Relaxed crystal structures

ScSbTe3 (R3m), relaxed in r2SCANh:
{"group": "R3m", "cell": {"a": 4.219, "c": 31.124}, "sites": [["Sc", "3a", 0, 0, 0.6098], ["Sb", "3a", 0, 0, 0.4034], ["Te", "3a", 0, 0, 0.0012], ["Te", "3a", 0, 0, 0.7902], ["Te", "3a", 0, 0, 0.2279]]}
